Relaxed crystal structures

FeGa2S4 (I-4), relaxed in r2SCAN:
{"group": "I-4", "cell": {"a": 5.389, "c": 10.209}, "sites": [["Fe", "2a", 0, 0, 0], ["Ga", "2b", 0, 0, 0.5], ["Ga", "2c", 0, 0.5, 0.25], ["S", "8g", 0.252, 0.2553, 0.8716]]}

Ga2CrS4 (I-4), relaxed in r2SCAN:
{"group": "I-4", "cell": {"a": 5.712, "c": 9.455}, "sites": [["Cr", "2a", 0, 0, 0], ["Ga", "2b", 0, 0, 0.5], ["Ga", "2c", 0, 0.5, 0.25], ["S", "8g", 0.2676, 0.2515, 0.8742]]}

FeGaAlSe4 (I-4), relaxed in r2SCAN:
{"group": "I-4", "cell": {"a": 5.656, "c": 10.69}, "sites": [["Fe", "2a", 0, 0, 0], ["Ga", "2b", 0, 0, 0.5], ["Al", "2c", 0, 0.5, 0.25], ["Se", "8g", 0.248, 0.258, 0.8686]]}

GaAlSiS4 (I-4), relaxed in r2SCAN:
{"group": "I-4", "cell": {"a": 6.391, "c": 8.399}, "sites": [["Ga", "2a", 0, 0, 0], ["Al", "2b", 0, 0, 0.5], ["Si", "2c", 0, 0.5, 0.25], ["S", "8g", 0.3302, 0.248, 0.862]]}

GaAlSiS4 (I222), relaxed in r2SCAN:
{"group": "I222", "cell": {"a": 7.657, "b": 7.573, "c": 5.758}, "sites": [["Al", "2a", 0, 0, 0], ["Ga", "2b", 0.5, 0, 0], ["Si", "2c", 0, 0, 0.5], ["S", "8k", 0.1527, 0.1556, 0.266]]}

FeGaAlSe4 (I-4), relaxed in r2SCAN:
{"group": "I-4", "cell": {"a": 5.439, "c": 11.496}, "sites": [["Ga", "2a", 0, 0, 0], ["Al", "2b", 0, 0, 0.5], ["Fe", "2c", 0, 0.5, 0.25], ["Se", "8g", 0.2412, 0.2623, 0.8725]]}

FeGaBSe4 (I-4), relaxed in r2SCAN:
{"group": "I-4", "cell": {"a": 5.577, "c": 9.967}, "sites": [["Fe", "2a", 0, 0, 0], ["Ga", "2b", 0, 0, 0.5], ["B", "2c", 0, 0.5, 0.25], ["Se", "8g", 0.2762, 0.2269, 0.8573]]}

FeGaAlSe4 (P222), relaxed in r2SCAN:
{"group": "P222", "cell": {"a": 5.46, "b": 5.408, "c": 5.744}, "sites": [["Fe", "1a", 0, 0, 0], ["Ga", "1f", 0.5, 0, 0.5], ["Al", "1g", 0, 0.5, 0.5], ["Se", "4u", 0.2596, 0.2634, 0.2445]]}

FeGaAlSe4 (P3m1), relaxed in r2SCAN:
{"group": "P3m1", "cell": {"a": 3.846, "c": 13.092}, "sites": [["Fe", "1a", 0, 0, 0], ["Se", "1b", "1/3", "2/3", 0.101], ["Ga", "1b", "1/3", "2/3", 0.2794], ["Se", "1c", "2/3", "1/3", 0.3634], ["Se", "1c", "2/3", "1/3", 0.8958], ["Al", "1c", "2/3", "1/3", 0.7194], ["Se", "1b", "1/3", "2/3", 0.638]]}
